Relaxed structures: R-3 MgPSe3(0001) on F-43m GaN(111)A

1 cell of MgPSe3(0001) on 4 of GaN(111)A, with [11-20] along [10-1]; the film is strained by −0.5% and −0.5% in the plane and +0.6% along its normal. The learned potential PET-MAD placed the film on the substrate, for up to three pairs of terminations. DFT then relaxed up to 6 Å on each side of the interface, with the rest of the substrate held and the rest of the film rigid, and the same atoms of each slab alone.

The strained slab of R-3 MgPSe3(0001) alone (6 Mg, 6 P and 18 Se atoms), relaxed in r2SCAN+rVV10:
30
Lattice="6.359 0 0 -3.1795 5.5071 0 0 0 30.24" pbc="T T F"
Se 5.768 0.876 6.673
Se 2.607 2.695 6.671
Se -0.568 4.555 6.674
P 3.662 0.874 7.279
Mg 0.484 2.71 8.398
Mg 3.662 4.546 8.391
P 3.664 0.874 9.495
Se 1.559 0.868 10.108
Se 4.71 2.701 10.109
Se 1.542 4.563 10.109
Se 5.795 0.881 13.405
Se 2.588 2.711 13.401
Se -0.575 4.527 13.402
P 0.484 2.707 14.011
Mg 3.662 0.87 15.113
Mg 3.663 4.541 15.128
P 0.484 2.708 16.231
Se 1.537 0.884 16.838
Se 4.738 2.7 16.839
Se 1.535 4.534 16.838
Se 5.782 0.855 20.134
Se 2.615 2.716 20.133
Se -0.593 4.554 20.132
P 3.661 4.542 20.744
Mg 0.48 2.707 21.839
Mg 3.661 0.873 21.853
P 3.659 4.539 22.96
Se 1.531 0.858 23.565
Se 4.716 2.719 23.569
Se 1.553 4.535 23.569

The interface (36 Ga, 6 Mg, 36 N, 6 P and 18 Se atoms), relaxed in r2SCAN+rVV10:
102
Lattice="6.359 0 0 -3.1795 5.5071 0 0 0 56" pbc="T T F"
Ga -1.561 2.764 6.608
N -1.587 2.752 8.536
N 0.002 0 8.658
N 3.179 0 8.658
N 1.591 2.751 8.659
Ga 1.591 0.917 9.064
Ga 4.771 0.885 9.124
Ga 0.03 3.687 9.127
Ga 3.155 3.686 9.123
N 1.592 0.918 11.13
N 4.771 0.925 11.131
N -0.004 3.667 11.132
N 3.188 3.667 11.13
Ga 0.008 1.832 11.731
Ga 3.177 1.832 11.73
Ga -1.588 4.595 11.73
Ga 1.592 4.589 11.73
N 0 1.836 13.698
N 3.179 1.836 13.698
N -1.59 4.589 13.698
N 1.59 4.589 13.698
Ga 0 0 14.348
Ga 3.179 0 14.348
Ga -1.59 2.754 14.348
Ga 1.59 2.754 14.348
N 0 0 16.295
N 3.179 0 16.295
N -1.59 2.754 16.295
N 1.59 2.754 16.295
Ga 1.59 0.918 16.944
Ga 4.769 0.918 16.944
Ga 0 3.671 16.944
Ga 3.179 3.671 16.944
N 1.59 0.918 18.891
N 4.769 0.918 18.891
N 0 3.671 18.891
N 3.179 3.671 18.891
Ga 0 1.836 19.54
Ga 3.179 1.836 19.54
Ga -1.59 4.589 19.54
Ga 1.59 4.589 19.54
N 0 1.836 21.487
N 3.179 1.836 21.487
N -1.59 4.589 21.487
N 1.59 4.589 21.487
Ga 0 0 22.136
Ga 3.179 0 22.136
Ga -1.59 2.754 22.136
Ga 1.59 2.754 22.136
N 0 0 24.083
N 3.179 0 24.083
N -1.59 2.754 24.083
N 1.59 2.754 24.083
Ga 1.59 0.918 24.732
Ga 4.769 0.918 24.732
Ga 0 3.671 24.732
Ga 3.179 3.671 24.732
N 1.595 0.906 26.682
N 4.777 0.93 26.682
N -0.001 3.672 26.664
N 3.164 3.674 26.682
Ga 3.179 1.837 27.261
Ga 0.018 1.821 27.354
Ga -1.614 4.582 27.355
Ga 1.593 4.614 27.353
N 0.05 1.825 29.296
N 3.179 1.837 29.311
N -1.633 4.555 29.296
N 1.573 4.642 29.295
Ga -1.521 2.739 29.625
Ga 1.571 2.824 29.626
Ga -0.055 5.457 29.624
Se 2.127 0.037 32.481
Se 5.261 1.855 32.478
Se 2.12 3.659 32.477
P 3.169 1.85 33.147
Mg 6.348 0.016 34.2
Mg -0.009 3.687 34.218
P 3.17 1.853 35.362
Se 4.249 0.013 35.921
Se 1.036 1.837 35.921
Se -2.135 3.709 35.916
Se 2.112 0.003 39.232
Se -1.057 1.864 39.235
Se 2.095 3.694 39.231
P -0.009 3.69 39.841
Mg 3.169 1.853 40.943
Mg -0.009 0.017 40.958
P -0.008 3.691 42.061
Se 4.222 0.01 42.669
Se 1.044 1.867 42.668
Se -2.114 3.683 42.669
Se 2.094 0.029 45.962
Se 5.289 1.838 45.964
Se 2.122 3.699 45.963
P -0.011 0.018 46.574
Mg 3.168 1.856 47.683
Mg -0.013 3.691 47.669
P 6.345 0.015 48.79
Se 4.24 0.011 49.399
Se 1.038 1.841 49.395
Se -2.135 3.702 49.399
